Relaxed structures: V6IrAu

One point defect at a time was put into V6IrAu: Au-on-V antisite; B interstitial. The perfect cell has 32 atoms. Its lattice was held, and the atoms relaxed.

A neutral Au-on-V antisite in V6IrAu (Pm-3), 32-atom cell, relaxed in r2SCAN:
{"group": "Imm2", "cell": {"a": 9.589, "b": 9.589, "c": 9.589}, "sites": [["Au", "2a", 0, 0, 0.8732], ["Au", "4c", 0.2436, 0.5, 0.2449], ["Au", "4c", 0.2471, 0.5, 0.75], ["Ir", "4d", 0, 0.2516, 0.5004], ["Ir", "4d", 0, 0.2552, 0.0056], ["V", "2a", 0, 0, 0.138], ["V", "2a", 0, 0, 0.3759], ["V", "2a", 0, 0, 0.6039], ["V", "2b", 0, 0.5, 0.1228], ["V", "2b", 0, 0.5, 0.3801], ["V", "2b", 0, 0.5, 0.6225], ["V", "2b", 0, 0.5, 0.8788], ["V", "8e", 0.1221, 0.2494, 0.7517], ["V", "8e", 0.1233, 0.2484, 0.2528], ["V", "8e", 0.2483, 0.1292, 0.4976], ["V", "8e", 0.2487, 0.1279, 0.9986]]}

A neutral Au-on-V antisite in V6IrAu (Pm-3), 32-atom cell, relaxed in PBEsol:
{"group": "Imm2", "cell": {"a": 9.531, "b": 9.531, "c": 9.531}, "sites": [["Au", "2a", 0, 0, 0.8736], ["Au", "4c", 0.244, 0.5, 0.2451], ["Au", "4c", 0.2467, 0.5, 0.75], ["Ir", "4d", 0, 0.2519, 0.4999], ["Ir", "4d", 0, 0.2553, 0.0054], ["V", "2a", 0, 0, 0.1381], ["V", "2a", 0, 0, 0.3759], ["V", "2a", 0, 0, 0.6044], ["V", "2b", 0, 0.5, 0.1235], ["V", "2b", 0, 0.5, 0.3797], ["V", "2b", 0, 0.5, 0.6218], ["V", "2b", 0, 0.5, 0.879], ["V", "8e", 0.1218, 0.2492, 0.7516], ["V", "8e", 0.1235, 0.2485, 0.2528], ["V", "8e", 0.2482, 0.1292, 0.4977], ["V", "8e", 0.2485, 0.1279, 0.9988]]}

A neutral Au-on-V antisite in V6IrAu (Pm-3), 32-atom cell, relaxed in r2SCAN+SOC:
{"group": "Imm2", "cell": {"a": 9.583, "b": 9.583, "c": 9.583}, "sites": [["Au", "2a", 0, 0, 0.8731], ["Au", "4c", 0.2436, 0.5, 0.245], ["Au", "4c", 0.2472, 0.5, 0.75], ["Ir", "4d", 0, 0.2516, 0.5004], ["Ir", "4d", 0, 0.255, 0.0056], ["V", "2a", 0, 0, 0.1379], ["V", "2a", 0, 0, 0.376], ["V", "2a", 0, 0, 0.6043], ["V", "2b", 0, 0.5, 0.1229], ["V", "2b", 0, 0.5, 0.38], ["V", "2b", 0, 0.5, 0.6226], ["V", "2b", 0, 0.5, 0.8786], ["V", "8e", 0.1222, 0.2493, 0.7517], ["V", "8e", 0.1233, 0.2485, 0.2527], ["V", "8e", 0.2483, 0.1292, 0.4976], ["V", "8e", 0.2487, 0.1276, 0.9986]]}

A neutral B interstitial in V6IrAu (Pm-3), 32-atom cell, relaxed in r2SCAN:
33
Lattice="4.7944 -4.7944 4.7944 -4.7944 -4.7944 -4.7944 4.7944 -4.7944 -4.7944" pbc="T T T"
V 1.138 -9.59 -7.301
Au 2.377 -11.961 -7.198
V -0.011 -7.181 -6.03
V 2.041 -8.245 -5.109
V 2.387 -5.863 -4.862
V 2.351 -10.686 -4.805
Ir 4.759 -9.58 -4.805
V -2.447 -5.972 -4.783
Ir 0.056 -4.76 -4.687
V 4.768 -11.991 -3.677
B 3.13 -8.888 -3.662
V -0.051 -7.183 -3.657
V 4.76 -7.213 -3.659
V 1.208 -9.58 -2.487
Au 2.382 -7.19 -2.467
V 6.024 -9.578 -2.41
V -1.196 -4.775 -2.385
V 1.158 -4.816 -2.401
V 3.609 -4.792 -2.444
Au 2.363 -2.428 -2.416
V 3.743 -9.788 -2.051
V -0.019 -7.183 -1.208
V 4.802 -7.175 -1.182
V -0.021 -2.357 -1.218
Ir -0.006 -9.566 -0.076
V 2.34 -5.959 -0.106
Ir 4.683 -4.811 -0.064
V 2.38 -8.418 -0.033
V 7.201 -8.38 -0.024
V 2.352 -3.61 -0.023
V 4.803 -7.157 1.133
Au 2.416 -7.115 2.251
V 3.631 -4.765 2.343

A neutral B interstitial in V6IrAu (Pm-3), 32-atom cell, relaxed in PBEsol:
33
Lattice="4.7656 -4.7656 4.7656 -4.7656 -4.7656 -4.7656 4.7656 -4.7656 -4.7656" pbc="T T T"
Au 2.362 -11.884 -7.156
V 1.128 -9.529 -7.249
V -0.012 -7.132 -5.988
V 2.025 -8.199 -5.09
V 2.342 -10.626 -4.771
Ir 4.727 -9.518 -4.777
V -2.431 -5.933 -4.76
V 2.375 -5.832 -4.831
Ir 0.056 -4.734 -4.657
V 4.738 -11.92 -3.656
B 3.107 -8.828 -3.636
V 4.735 -7.168 -3.636
V -0.05 -7.143 -3.631
V 1.197 -9.523 -2.479
Au 2.369 -7.147 -2.453
V 5.985 -9.517 -2.399
V 1.154 -4.785 -2.381
V 3.588 -4.764 -2.432
V -1.19 -4.743 -2.372
Au 2.349 -2.415 -2.402
V 3.726 -9.737 -2.039
V -0.015 -7.139 -1.202
V 4.773 -7.136 -1.173
V -0.022 -2.346 -1.212
Ir -0.005 -9.51 -0.074
V 2.321 -5.923 -0.11
Ir 4.656 -4.783 -0.063
V 2.369 -8.37 -0.035
V 7.159 -8.33 -0.027
V 2.339 -3.589 -0.022
V 4.775 -7.112 1.126
Au 2.4 -7.07 2.235
V 3.605 -4.733 2.335

A neutral B interstitial in V6IrAu (Pm-3), 32-atom cell, relaxed in r2SCAN+SOC:
33
Lattice="4.7915 -4.7915 4.7915 -4.7915 -4.7915 -4.7915 4.7915 -4.7915 -4.7915" pbc="T T T"
V 1.139 -9.584 -7.295
Au 2.376 -11.954 -7.194
V -0.013 -7.176 -6.026
V 2.04 -8.241 -5.108
V 2.386 -5.861 -4.859
V 2.351 -10.679 -4.8
Ir 4.756 -9.574 -4.802
V -2.444 -5.969 -4.779
Ir 0.057 -4.756 -4.686
V 4.765 -11.984 -3.673
B 3.131 -8.874 -3.658
V -0.051 -7.178 -3.654
V 4.758 -7.206 -3.654
V 1.209 -9.575 -2.484
Au 2.38 -7.186 -2.465
V 6.021 -9.572 -2.408
V -1.197 -4.772 -2.386
V 1.157 -4.813 -2.398
V 3.604 -4.79 -2.443
Au 2.359 -2.428 -2.414
V 3.737 -9.788 -2.055
V -0.019 -7.179 -1.208
V 4.799 -7.171 -1.183
V -0.022 -2.355 -1.218
Ir -0.006 -9.56 -0.077
V 2.339 -5.956 -0.106
Ir 4.681 -4.808 -0.064
V 2.38 -8.412 -0.034
V 7.197 -8.373 -0.024
V 2.35 -3.607 -0.023
V 4.8 -7.153 1.134
Au 2.413 -7.111 2.249
V 3.627 -4.762 2.34
